Relaxed structures from a DFT study of Hg on Si's site in Si3N4 (P63/m)

They can include metastable forms and reference structures, such as a clean host or a free molecule. Learned potentials proposed many of the starting structures, and made any amorphous part.

A periodic cell (HgN96Si71, charge -1, net moment 1 μB), relaxed in DD-r2SCAN (24.8% exact exchange):
168
Lattice="0 -13.1054 0 11.3496 -6.5527 0 -3.7832 6.5527 11.5686" pbc="T T T"
N 5.017 -4.409 0.378
N 7.604 -8.801 0.649
N 8.578 -15.196 0.709
Si 5.343 -14.621 0.717
Si 10.002 -14.239 0.722
N 5.173 -12.896 0.726
N 8.935 -11.19 0.745
N 1.393 -11.109 0.702
Si 7.367 -10.483 0.724
Si -0.187 -10.435 0.709
N 0.017 -8.73 0.726
N 4.807 -8.739 0.701
Si 1.602 -8.051 0.723
Si 9.156 -8.091 0.709
Si 6.236 -7.757 0.698
N 9.002 -6.371 0.713
N 1.418 -6.334 0.718
Si 3.504 -3.817 0.658
N 0.996 -2.151 0.721
N 3.736 -2.116 0.729
Si 2.37 -1.105 0.723
N 10.415 -17.529 2.162
Si 7.803 -15.661 2.174
N 6.194 -15.052 2.17
N 2.322 -13.266 2.162
N 9.992 -13.312 2.177
Si 5.155 -11.955 2.171
Si 2.205 -11.555 2.156
Si 9.784 -11.606 2.181
N 6.559 -10.952 2.176
N 3.792 -10.909 2.164
Si 4.021 -9.201 2.168
N 2.438 -8.493 2.169
N 9.97 -8.534 2.168
N 6.337 -7.006 2.167
Si 9.028 -5.455 2.167
Si 1.4 -5.387 2.169
Hg 5.821 -5.011 2.17
N 0.009 -4.368 2.172
N 2.775 -4.348 2.167
N 7.867 -4.244 2.169
Si 0.203 -2.661 2.166
N 8.577 -15.191 3.638
Si 5.343 -14.621 3.621
Si 10.002 -14.237 3.631
N 5.175 -12.896 3.615
N 8.935 -11.189 3.619
N 1.392 -11.108 3.609
Si 7.367 -10.482 3.628
Si -0.188 -10.433 3.615
N 0.016 -8.728 3.617
N 4.807 -8.739 3.636
Si 1.602 -8.05 3.616
Si 9.155 -8.09 3.627
Si 6.235 -7.757 3.637
N 9.002 -6.371 3.622
N 1.416 -6.334 3.62
N 0.996 -2.151 3.611
N 3.736 -2.117 3.598
Si 2.37 -1.106 3.601
N 7.603 -8.8 3.691
Si 3.504 -3.817 3.676
N 5.02 -4.404 3.961
Si 2.205 -11.582 5.047
Si 8.931 -5.399 5.05
N -1.018 2.175 5.042
Si 5.153 -11.964 5.065
N 6.554 -10.965 5.073
N 3.786 -10.922 5.069
Si 3.996 -9.215 5.071
N 2.422 -8.505 5.067
N -1.37 -6.753 5.081
N 6.183 -6.765 5.075
Si 1.345 -5.395 5.075
Si -1.592 -5.047 5.071
Si 5.961 -5.036 5.143
N -0.026 -4.366 5.059
N 7.56 -4.36 5.075
N 2.666 -4.317 5.111
Si 0.211 -2.664 5.064
Si 7.767 -2.648 5.062
N -1.362 -1.967 5.074
N 6.205 -1.921 5.066
N 2.358 -0.19 5.056
N 8.579 -15.267 6.51
N 5.168 -12.902 6.514
N 8.923 -11.153 6.511
N 1.363 -11.137 6.473
Si -0.216 -10.444 6.492
Si 7.349 -10.446 6.513
N 0.002 -8.738 6.508
N 4.8 -8.72 6.518
N 7.566 -8.741 6.53
Si 1.584 -8.062 6.51
Si 9.147 -8.063 6.508
Si -1.372 -7.705 6.516
Si 6.194 -7.7 6.518
N 1.391 -6.348 6.514
N 8.966 -6.346 6.499
Si 3.568 -3.899 6.523
N 1.009 -2.157 6.505
N 3.786 -2.19 6.494
Si 5.364 -1.51 6.507
Si 2.412 -1.156 6.49
N 5.133 -4.622 6.603
N 3.777 -10.921 7.942
Si -1.588 -5.041 7.95
N -0.009 -4.364 7.944
Si 0.208 -2.657 7.947
N 2.394 -0.212 7.928
Si -2.414 1.151 7.945
Si 2.195 1.502 7.902
N -1.028 2.173 7.928
Si 5.147 -11.958 7.957
N 6.544 -10.943 7.958
Si 3.991 -9.214 7.96
N 2.418 -8.505 7.954
N -1.401 -6.756 7.957
N 6.178 -6.767 7.974
Si 1.365 -5.399 7.957
Si 5.979 -5.054 8.007
N 2.754 -4.383 7.973
N 7.56 -4.37 7.973
Si 7.772 -2.661 7.953
N -1.369 -1.957 7.954
N 6.198 -1.956 7.951
N 1.348 1.934 9.304
Si 7.351 -10.447 9.399
N 0 -8.736 9.397
N 4.797 -8.719 9.405
N 7.57 -8.745 9.409
Si 1.581 -8.06 9.399
Si -1.376 -7.703 9.401
Si 6.198 -7.712 9.408
N 1.38 -6.347 9.397
N -2.419 -4.585 9.389
N 5.139 -4.604 9.437
Si 3.567 -3.895 9.41
N 1.015 -2.164 9.388
N 3.784 -2.189 9.379
Si -2.2 -1.511 9.398
Si 5.365 -1.512 9.396
Si 2.413 -1.147 9.384
N -2.387 0.203 9.391
N 5.182 0.206 9.403
Si -0.217 2.657 9.379
N -2.775 4.396 9.394
N 3.776 -10.915 10.834
N 6.551 -10.936 10.85
N 2.421 -8.474 10.841
N 6.199 -6.757 10.844
N -1.429 -6.74 10.834
Si 1.368 -5.41 10.846
Si -1.58 -5.027 10.828
N 0.002 -4.367 10.824
Si 0.213 -2.661 10.834
Si 7.778 -2.665 10.837
N -1.362 -1.953 10.841
N 6.206 -1.967 10.83
N 2.401 -0.213 10.829
Si -2.436 1.157 10.83
Si 2.177 1.516 10.764
N -1.118 2.239 10.79
Si 5.147 -11.953 10.852
Si 3.983 -9.204 10.852
Si 5.976 -5.05 10.865
N 2.768 -4.411 10.85
N 7.542 -4.367 10.856

A periodic cell (HgN96Si71, charge -2), relaxed in DD-r2SCAN (24.8% exact exchange):
168
Lattice="0 -13.1054 0 11.3496 -6.5527 0 -3.7832 6.5527 11.5686" pbc="T T T"
N 5.015 -8.65 0.364
N -0.069 -8.74 0.646
N 8.539 -15.241 0.745
Si 5.363 -14.649 0.722
Si 9.945 -14.249 0.724
N 5.27 -12.948 0.701
N 1.341 -11.172 0.721
N 8.944 -11.137 0.726
Si -0.214 -10.442 0.714
Si 7.357 -10.426 0.728
N 7.646 -8.73 0.73
Si 1.522 -8.063 0.708
Si 9.203 -8.054 0.724
Si 6.288 -7.67 0.659
N 1.36 -6.333 0.69
N 8.995 -6.339 0.721
N 5.158 -4.614 0.715
Si 3.576 -3.92 0.722
N 1.027 -2.233 0.692
N 3.777 -2.209 0.724
Si 2.39 -1.186 0.717
N 10.327 -17.47 2.168
Si 7.755 -15.77 2.181
N 6.168 -15.115 2.177
N 2.236 -13.411 2.163
N 9.936 -13.313 2.177
Si 5.179 -12.029 2.173
Si 2.174 -11.675 2.168
Si 9.764 -11.596 2.172
N 3.744 -11.257 2.175
N 6.572 -10.966 2.17
Hg 4.12 -9.147 2.17
N 2.126 -8.464 2.168
N 10.048 -8.484 2.162
N 6.222 -6.768 2.167
Si 1.367 -5.44 2.168
Si 8.949 -5.395 2.166
Si 5.991 -5.068 2.168
N 0 -4.387 2.164
N 2.776 -4.427 2.169
N 7.569 -4.371 2.172
Si 0.237 -2.691 2.157
N 8.54 -15.242 3.619
Si 5.365 -14.649 3.632
Si 9.946 -14.249 3.629
N 5.272 -12.948 3.646
N 1.341 -11.173 3.614
N 8.942 -11.139 3.618
Si -0.213 -10.442 3.621
Si 7.356 -10.426 3.612
N 7.644 -8.73 3.597
Si 1.522 -8.062 3.628
Si 9.201 -8.055 3.6
N 1.359 -6.333 3.647
N 8.995 -6.339 3.61
N 5.159 -4.612 3.621
Si 3.576 -3.92 3.616
N 1.028 -2.233 3.619
N 3.778 -2.21 3.62
Si 2.391 -1.186 3.61
N -0.067 -8.74 3.695
Si 6.286 -7.671 3.675
N 5.017 -8.653 3.977
Si 2.216 -11.588 5.037
N 2.389 -0.211 5.039
Si 5.173 -11.957 5.055
N 6.583 -10.963 5.066
N 3.798 -10.918 5.09
Si 4.008 -9.189 5.134
N 2.396 -8.521 5.077
N -1.425 -6.749 5.075
N 6.303 -6.691 5.118
Si 1.364 -5.403 5.077
Si 8.943 -5.401 5.06
Si -1.594 -5.036 5.068
Si 6.011 -5.016 5.076
N -0.011 -4.373 5.085
N 2.773 -4.401 5.071
N 7.588 -4.342 5.058
Si 0.209 -2.678 5.053
Si 7.775 -2.646 5.07
N 6.183 -2 5.084
N -1.348 -1.948 5.057
N -1.017 2.163 5.071
N 8.578 -15.253 6.511
N 5.192 -12.902 6.512
N 1.374 -11.147 6.496
N 8.937 -11.133 6.518
Si -0.202 -10.445 6.504
Si 7.357 -10.441 6.506
N -0.004 -8.735 6.534
N 7.558 -8.735 6.495
Si 1.584 -8.067 6.517
Si 9.14 -8.063 6.49
Si -1.37 -7.695 6.516
Si 6.186 -7.691 6.517
N 1.394 -6.348 6.524
N 8.982 -6.346 6.503
N 5.157 -4.582 6.515
Si 3.576 -3.894 6.511
N 1.02 -2.165 6.475
N 3.779 -2.185 6.51
Si 5.361 -1.512 6.516
Si 2.41 -1.144 6.489
N 4.778 -8.682 6.607
N 0.002 -4.362 7.944
N 7.574 -4.363 7.939
Si 0.201 -2.651 7.906
Si 7.776 -2.657 7.948
N -1.384 -1.968 7.927
N 2.396 -0.197 7.926
Si -2.404 1.149 7.943
Si 2.206 1.514 7.941
Si 5.161 -11.952 7.952
N 3.787 -10.915 7.979
N 6.557 -10.94 7.953
Si 3.982 -9.202 8.006
N 2.397 -8.521 7.975
N -1.4 -6.749 7.961
N 6.178 -6.746 7.973
Si 1.373 -5.402 7.965
Si -1.58 -5.031 7.962
Si 5.99 -5.037 7.958
N 2.775 -4.394 7.956
N 6.197 -1.962 7.958
N -1.008 2.164 7.951
N 0.998 -2.129 9.303
Si 7.361 -10.444 9.4
N -0.01 -8.737 9.408
N 4.791 -8.698 9.437
N 7.561 -8.735 9.377
Si 1.571 -8.065 9.41
Si -1.375 -7.695 9.405
Si 6.193 -7.695 9.409
N 1.402 -6.349 9.407
N -2.411 -4.593 9.408
N 5.159 -4.577 9.396
Si 3.576 -3.89 9.403
N 3.782 -2.183 9.395
Si -2.2 -1.517 9.386
Si 5.364 -1.508 9.401
Si 2.407 -1.139 9.383
N -2.384 0.204 9.382
N 5.201 0.207 9.393
N 1.371 1.966 9.388
Si -0.207 2.66 9.396
N -2.764 4.386 9.387
Si 5.158 -11.954 10.839
N 6.55 -10.944 10.834
N 2.394 -8.555 10.841
N 6.144 -6.747 10.85
Si 5.975 -5.036 10.846
N 0.014 -4.363 10.824
N 2.8 -4.41 10.842
N 7.558 -4.373 10.808
Si 7.779 -2.678 10.823
Si 0.225 -2.635 10.775
N -1.388 -1.968 10.827
N 6.223 -1.945 10.833
N 2.522 -0.14 10.783
Si -2.417 1.149 10.828
Si 2.227 1.535 10.828
N -1.01 2.153 10.836
N 3.803 -10.896 10.858
Si 3.988 -9.199 10.867
N -1.401 -6.764 10.855
Si 1.388 -5.403 10.861
Si -1.569 -5.033 10.865

A periodic cell (HgN96Si71, net moment 2 μB), relaxed in r2SCAN:
168
Lattice="0 -13.173 0 11.4081 -6.5865 0 -3.8027 6.5865 11.6245" pbc="T T T"
N 8.64 -15.383 0.719
Si 5.516 -14.677 0.722
Si 10.02 -14.341 0.716
Hg 2.416 -14.147 0.727
N 5.204 -12.97 0.725
N 1.4 -11.159 0.729
N 8.983 -11.204 0.719
Si -0.198 -10.497 0.728
Si 7.396 -10.5 0.723
N -0.001 -8.778 0.726
N 7.624 -8.791 0.73
N 4.829 -8.711 0.736
Si 1.587 -8.103 0.731
Si 9.217 -8.118 0.728
Si 6.257 -7.741 0.74
N 1.39 -6.378 0.729
N 9.049 -6.39 0.728
N 5.205 -4.775 0.735
Si 3.645 -4.063 0.73
N 0.909 -2.487 0.728
N 4.044 -2.394 0.723
N 10.407 -17.582 2.19
Si 7.846 -15.874 2.18
N 6.289 -15.115 2.195
N 9.962 -13.392 2.159
Si 5.167 -11.999 2.182
Si 9.791 -11.677 2.177
Si 2.207 -11.536 2.246
N 6.587 -10.996 2.173
N 3.822 -10.921 2.176
Si 4.027 -9.217 2.184
N 10.026 -8.558 2.203
N 2.429 -8.536 2.184
N 6.253 -6.817 2.207
Si 1.377 -5.447 2.191
Si 9.014 -5.442 2.184
Si 6.046 -5.109 2.196
N 2.801 -4.453 2.183
N -0.023 -4.439 2.238
N 7.624 -4.409 2.179
Si 0.171 -2.726 2.231
N 2.353 -13.172 2.52
N 8.637 -15.372 3.631
Si 5.401 -14.674 3.624
Si 10.01 -14.32 3.614
N 5.222 -12.954 3.632
N 8.968 -11.209 3.624
Si 7.39 -10.503 3.631
N -0.016 -8.75 3.629
N 4.822 -8.742 3.645
Si 1.587 -8.108 3.642
N 1.41 -6.384 3.643
N 9.027 -6.381 3.643
N 5.188 -4.619 3.626
Si 3.601 -3.913 3.624
N 3.8 -2.183 3.583
N 1.386 -11.048 3.701
Si -0.223 -10.46 3.656
N 7.612 -8.792 3.655
Si 9.196 -8.105 3.652
Si 6.239 -7.751 3.655
N 1.02 -2.206 3.661
Si 2.392 -1.134 3.718
Si 5.18 -12.011 5.087
Si 2.201 -11.64 5.111
N 3.8 -10.975 5.092
N 6.578 -10.988 5.083
Si 4.008 -9.257 5.088
N 2.43 -8.541 5.094
N -1.428 -6.785 5.051
N 6.202 -6.79 5.096
Si 1.382 -5.429 5.087
Si 8.988 -5.428 5.092
Si -1.6 -5.063 5.075
Si 6.011 -5.069 5.087
N -0.005 -4.395 5.098
N 2.787 -4.405 5.077
N 7.6 -4.396 5.08
Si 0.208 -2.679 5.113
Si 7.808 -2.683 5.073
N -1.374 -1.97 5.102
N 6.225 -1.97 5.075
N -1.027 2.188 5.101
N 2.368 -0.198 5.174
N 8.62 -15.361 6.515
N 5.216 -12.965 6.536
N 8.975 -11.186 6.516
Si 7.391 -10.489 6.531
N -0.005 -8.774 6.542
N 4.818 -8.761 6.539
N 7.603 -8.773 6.549
Si 1.59 -8.098 6.541
Si 9.198 -8.1 6.55
Si -1.396 -7.741 6.488
Si 6.219 -7.74 6.545
N 1.41 -6.375 6.539
N 9.018 -6.375 6.544
N 5.173 -4.611 6.533
Si 3.588 -3.908 6.535
N 3.798 -2.192 6.529
Si 5.391 -1.516 6.528
N 1.371 -11.191 6.57
Si -0.211 -10.492 6.553
N 1.019 -2.189 6.566
Si 2.411 -1.156 6.587
N -1.438 -6.786 7.903
Si 5.185 -12.015 7.987
N 3.8 -10.98 7.994
N 6.577 -10.985 7.982
Si 4.009 -9.265 7.985
N 2.424 -8.552 7.994
N 6.18 -6.785 7.989
Si 1.376 -5.425 7.989
Si -1.605 -5.054 7.973
Si 6.008 -5.064 7.984
N -0.006 -4.392 7.999
N 2.778 -4.406 7.985
N 7.601 -4.394 7.977
Si 0.204 -2.676 8.011
Si 7.812 -2.679 7.968
N -1.37 -1.954 7.997
N 6.227 -1.975 7.976
N 2.4 -0.203 8.026
Si -2.419 1.159 7.995
Si 2.21 1.519 8.009
N -1.016 2.186 8.009
Si 7.381 -10.458 9.426
N 4.835 -8.782 9.429
N 7.59 -8.748 9.449
Si 1.601 -8.087 9.446
Si -1.41 -7.72 9.361
Si 6.21 -7.731 9.436
N 1.42 -6.368 9.443
N 5.166 -4.625 9.436
N -2.419 -4.461 9.383
Si 3.587 -3.919 9.439
N 3.808 -2.208 9.429
Si -2.215 -1.52 9.445
Si 5.392 -1.519 9.428
N -2.393 0.203 9.44
N 5.225 0.204 9.437
N -2.784 4.382 9.42
N -0.001 -8.768 9.493
N 1.021 -2.16 9.453
Si 2.436 -1.167 9.455
N 1.387 1.971 9.47
Si -0.201 2.674 9.462
N -1.449 -6.586 10.558
Si -1.596 -4.95 10.837
N 7.582 -4.439 10.838
Si 7.776 -2.726 10.85
Si 5.212 -12.029 10.896
N 3.822 -10.995 10.896
N 6.604 -10.995 10.891
Si 4.045 -9.286 10.882
N 2.489 -8.527 10.874
N 6.159 -6.805 10.896
Si 1.364 -5.413 10.893
Si 5.988 -5.09 10.886
N 2.785 -4.411 10.898
N 0.019 -4.336 10.912
Si 0.223 -2.632 10.912
N 6.222 -1.973 10.877
N -1.373 -1.949 10.905
N 2.451 -0.231 10.899
Si -2.426 1.14 10.891
Si 2.245 1.479 10.898
N -1.003 2.134 10.902

A periodic cell (HgN96Si71, charge -1, net moment 1 μB), relaxed in r2SCAN:
168
Lattice="0 -13.173 0 11.4081 -6.5865 0 -3.8027 6.5865 11.6245" pbc="T T T"
N 5.024 -4.464 0.384
N 8.624 -15.267 0.709
Si 5.375 -14.693 0.724
Si 10.056 -14.311 0.726
N 5.202 -12.962 0.73
N 1.405 -11.166 0.703
N 8.979 -11.246 0.748
Si -0.182 -10.488 0.711
Si 7.405 -10.532 0.728
N 0.02 -8.773 0.729
N 4.831 -8.792 0.701
N 7.641 -8.84 0.657
Si 1.613 -8.091 0.725
Si 9.202 -8.126 0.714
Si 6.259 -7.797 0.698
N 1.425 -6.366 0.72
N 9.045 -6.4 0.72
Si 3.517 -3.839 0.664
N 1.002 -2.161 0.724
N 3.76 -2.131 0.734
Si 2.386 -1.113 0.726
N 10.491 -17.627 2.172
Si 7.856 -15.751 2.184
N 6.235 -15.125 2.18
N 10.046 -13.379 2.187
N 2.338 -13.337 2.172
Si 5.184 -12.016 2.182
Si 9.832 -11.665 2.191
Si 2.218 -11.617 2.167
N 3.812 -10.966 2.174
N 6.593 -11.007 2.187
Si 4.041 -9.25 2.179
N 10.023 -8.575 2.178
N 2.454 -8.535 2.179
N 6.316 -7.044 2.178
Si 9.077 -5.462 2.178
Si 1.403 -5.414 2.179
Hg 5.912 -5.001 2.181
N 0.006 -4.389 2.183
N 2.78 -4.365 2.178
N 7.912 -4.261 2.182
Si 0.204 -2.674 2.177
Si 5.375 -14.694 3.636
Si 10.056 -14.308 3.65
N 5.204 -12.962 3.633
N 1.405 -11.166 3.628
N 8.979 -11.245 3.637
Si -0.182 -10.486 3.634
Si 7.405 -10.532 3.646
N 0.019 -8.772 3.636
Si 1.613 -8.09 3.634
Si 9.201 -8.126 3.642
N 1.424 -6.366 3.637
N 9.045 -6.4 3.634
N 1.002 -2.161 3.628
N 3.761 -2.131 3.614
Si 2.387 -1.114 3.618
N 8.624 -15.263 3.658
N 4.831 -8.792 3.656
N 7.64 -8.839 3.704
Si 6.258 -7.797 3.658
Si 3.518 -3.839 3.69
N 5.027 -4.458 3.977
Si 5.182 -12.026 5.091
Si 2.218 -11.644 5.072
N 3.807 -10.981 5.097
N 6.589 -11.02 5.097
Si 4.016 -9.265 5.098
N 2.436 -8.548 5.092
N -1.375 -6.785 5.107
N 6.213 -6.801 5.102
Si 1.35 -5.423 5.1
Si 8.975 -5.425 5.07
Si -1.601 -5.071 5.095
N -0.027 -4.387 5.083
N 7.595 -4.382 5.099
N 2.678 -4.338 5.137
Si 0.21 -2.676 5.086
Si 7.808 -2.661 5.085
N -1.369 -1.974 5.096
N 6.235 -1.937 5.089
N 2.373 -0.193 5.08
N -1.023 2.186 5.065
Si 5.99 -5.066 5.169
N 8.622 -15.344 6.542
N 5.198 -12.97 6.546
N 1.369 -11.196 6.504
N 8.968 -11.211 6.543
Si -0.217 -10.498 6.522
Si 7.387 -10.5 6.546
N 0.001 -8.784 6.539
Si 1.592 -8.104 6.542
Si 9.194 -8.103 6.538
Si -1.379 -7.744 6.548
N 1.399 -6.382 6.546
N 9.011 -6.377 6.528
N 1.013 -2.168 6.535
N 3.805 -2.202 6.526
Si 5.391 -1.52 6.539
Si 2.424 -1.163 6.521
N 4.824 -8.766 6.551
N 7.605 -8.787 6.561
Si 6.226 -7.741 6.552
N 5.158 -4.646 6.636
Si 3.586 -3.92 6.555
Si 2.206 1.509 7.94
Si 5.174 -12.02 7.996
N 3.796 -10.978 7.982
N 6.578 -11 7.997
Si 4.011 -9.263 8
N 2.43 -8.55 7.994
N -1.409 -6.791 7.996
N 6.209 -6.802 8.013
Si 1.373 -5.428 7.997
Si -1.596 -5.068 7.988
Si 6.009 -5.08 8.046
N -0.009 -4.388 7.982
N 2.768 -4.406 8.012
N 7.598 -4.392 8.011
Si 0.208 -2.671 7.984
Si 7.811 -2.674 7.991
N -1.376 -1.966 7.99
N 6.229 -1.966 7.99
N 2.406 -0.213 7.965
Si -2.428 1.157 7.982
N -1.034 2.183 7.965
N 1.354 1.943 9.349
Si 7.389 -10.502 9.446
N -0.001 -8.782 9.442
Si 1.588 -8.103 9.445
Si -1.384 -7.743 9.446
N 1.391 -6.382 9.444
N -2.432 -4.61 9.435
N 1.02 -2.176 9.431
N 3.803 -2.201 9.425
Si -2.212 -1.518 9.442
Si 5.392 -1.519 9.442
Si 2.425 -1.155 9.427
N -2.399 0.204 9.435
N 5.209 0.208 9.45
Si -0.219 2.67 9.423
N -2.791 4.42 9.439
N 4.821 -8.762 9.451
N 7.609 -8.79 9.454
Si 6.23 -7.751 9.455
N 5.164 -4.628 9.483
Si 3.585 -3.915 9.456
Si 2.185 1.519 10.815
N -1.126 2.252 10.841
Si 5.171 -12.013 10.908
N 3.791 -10.97 10.888
N 6.585 -10.992 10.903
Si 4.004 -9.251 10.906
N 2.431 -8.524 10.896
N -1.434 -6.777 10.887
N 6.234 -6.789 10.895
Si 1.378 -5.438 10.898
Si -1.586 -5.056 10.879
Si 6.006 -5.075 10.918
N 0.003 -4.392 10.873
N 2.783 -4.432 10.903
N 7.58 -4.388 10.908
Si 0.213 -2.677 10.884
Si 7.816 -2.677 10.891
N -1.368 -1.963 10.892
N 6.237 -1.974 10.885
N 2.411 -0.216 10.879
Si -2.451 1.163 10.881

A periodic cell (HgN96Si71, charge -2), relaxed in r2SCAN:
168
Lattice="0 -13.173 0 11.4081 -6.5865 0 -3.8027 6.5865 11.6245" pbc="T T T"
N 5.043 -8.694 0.362
N -0.07 -8.785 0.649
N 8.582 -15.319 0.749
Si 5.39 -14.724 0.725
Si 9.996 -14.323 0.728
N 5.298 -13.014 0.704
N 1.347 -11.23 0.725
N 8.989 -11.195 0.729
Si -0.215 -10.496 0.718
Si 7.395 -10.48 0.732
N 7.686 -8.775 0.734
Si 1.529 -8.105 0.712
Si 9.251 -8.096 0.728
Si 6.321 -7.709 0.662
N 1.369 -6.367 0.694
N 9.042 -6.372 0.724
N 5.184 -4.639 0.718
Si 3.595 -3.94 0.725
N 1.033 -2.244 0.696
N 3.796 -2.221 0.727
Si 2.403 -1.192 0.72
N 10.38 -17.561 2.178
Si 7.795 -15.851 2.192
N 6.2 -15.192 2.188
N 2.247 -13.479 2.173
N 9.987 -13.381 2.187
Si 5.204 -12.09 2.184
Si 2.185 -11.734 2.178
Si 9.814 -11.656 2.183
N 3.763 -11.314 2.185
N 6.605 -11.023 2.18
Hg 4.145 -9.187 2.181
N 2.133 -8.516 2.178
N 10.101 -8.527 2.172
N 6.254 -6.803 2.178
Si 1.374 -5.468 2.179
Si 8.995 -5.423 2.176
Si 6.022 -5.094 2.179
N 2.791 -4.451 2.179
N 0.001 -4.41 2.174
N 7.608 -4.394 2.183
Si 0.238 -2.705 2.167
N 8.583 -15.319 3.636
Si 5.392 -14.724 3.65
Si 9.996 -14.323 3.647
N 1.347 -11.231 3.631
N 8.988 -11.196 3.636
Si -0.215 -10.495 3.639
Si 7.394 -10.48 3.63
N 7.684 -8.775 3.614
Si 1.53 -8.104 3.645
Si 9.249 -8.096 3.617
N 9.042 -6.372 3.628
N 5.185 -4.637 3.639
Si 3.595 -3.94 3.634
N 1.034 -2.244 3.636
N 3.798 -2.221 3.638
Si 2.404 -1.192 3.627
N 5.3 -13.015 3.664
N -0.069 -8.785 3.713
Si 6.32 -7.71 3.693
N 1.368 -6.367 3.664
N 5.045 -8.696 4
Si 5.199 -12.019 5.079
Si 2.227 -11.648 5.061
N 3.818 -10.974 5.114
N 6.616 -11.02 5.091
N 2.408 -8.565 5.102
N -1.433 -6.783 5.099
N 6.336 -6.725 5.143
Si 1.372 -5.431 5.102
Si 8.989 -5.429 5.085
Si -1.602 -5.062 5.092
Si 6.042 -5.042 5.101
N -0.011 -4.396 5.108
N 2.788 -4.425 5.095
N 7.628 -4.365 5.083
Si 0.211 -2.692 5.077
Si 7.815 -2.659 5.094
N -1.354 -1.957 5.081
N 6.215 -2.01 5.109
N 2.401 -0.212 5.063
N -1.022 2.174 5.095
Si 4.027 -9.237 5.159
N 8.622 -15.331 6.543
N 5.219 -12.969 6.543
N 1.381 -11.205 6.527
N 8.983 -11.191 6.55
Si -0.203 -10.499 6.535
Si 7.394 -10.495 6.537
N 7.597 -8.78 6.527
Si 1.592 -8.109 6.548
Si 9.187 -8.105 6.521
Si -1.378 -7.734 6.547
Si 6.217 -7.731 6.549
N 9.03 -6.379 6.534
N 5.183 -4.607 6.547
Si 3.594 -3.914 6.543
N 1.026 -2.176 6.506
N 3.799 -2.197 6.541
Si 5.389 -1.52 6.547
Si 2.422 -1.15 6.52
N -0.004 -8.78 6.566
N 4.802 -8.727 6.639
N 1.402 -6.382 6.555
Si 0.203 -2.664 7.944
Si 5.187 -12.014 7.991
N 3.806 -10.971 8.017
N 6.591 -10.997 7.991
Si 4.003 -9.249 8.045
N 2.41 -8.565 8.014
N -1.408 -6.784 7.999
N 6.209 -6.781 8.012
Si 1.38 -5.43 8.003
Si -1.589 -5.057 8
Si 6.021 -5.063 7.996
N 0.002 -4.385 7.982
N 2.789 -4.417 7.995
N 7.613 -4.386 7.977
Si 7.816 -2.67 7.987
N -1.39 -1.978 7.965
N 6.229 -1.972 7.996
N 2.408 -0.198 7.964
Si -2.416 1.154 7.982
Si 2.217 1.522 7.979
N -1.013 2.175 7.989
N 1.003 -2.14 9.348
Si 7.399 -10.498 9.445
N 7.6 -8.78 9.422
N 5.185 -4.6 9.442
Si 3.594 -3.91 9.448
N 3.802 -2.195 9.44
Si -2.212 -1.525 9.432
Si 5.392 -1.516 9.447
Si 2.419 -1.145 9.428
N -2.395 0.204 9.428
N 5.228 0.208 9.439
N 1.377 1.975 9.433
Si -0.208 2.674 9.442
N -2.778 4.409 9.433
N -0.01 -8.782 9.454
N 4.816 -8.742 9.483
Si 1.579 -8.107 9.455
Si -1.382 -7.735 9.45
Si 6.225 -7.735 9.455
N 1.41 -6.382 9.452
N -2.424 -4.617 9.453
Si 0.225 -2.648 10.827
N 2.536 -0.141 10.834
Si 5.185 -12.015 10.892
N 3.823 -10.952 10.91
N 6.583 -11.001 10.886
Si 4.009 -9.246 10.92
N 2.407 -8.599 10.894
N -1.409 -6.798 10.907
N 6.175 -6.782 10.903
Si 1.395 -5.431 10.913
Si -1.578 -5.059 10.918
Si 6.006 -5.062 10.899
N 0.014 -4.386 10.878
N 2.814 -4.433 10.895
N 7.597 -4.396 10.861
Si 7.819 -2.692 10.875
N -1.396 -1.979 10.879
N 6.256 -1.955 10.885
Si -2.428 1.155 10.881
Si 2.239 1.542 10.88
N -1.015 2.163 10.889
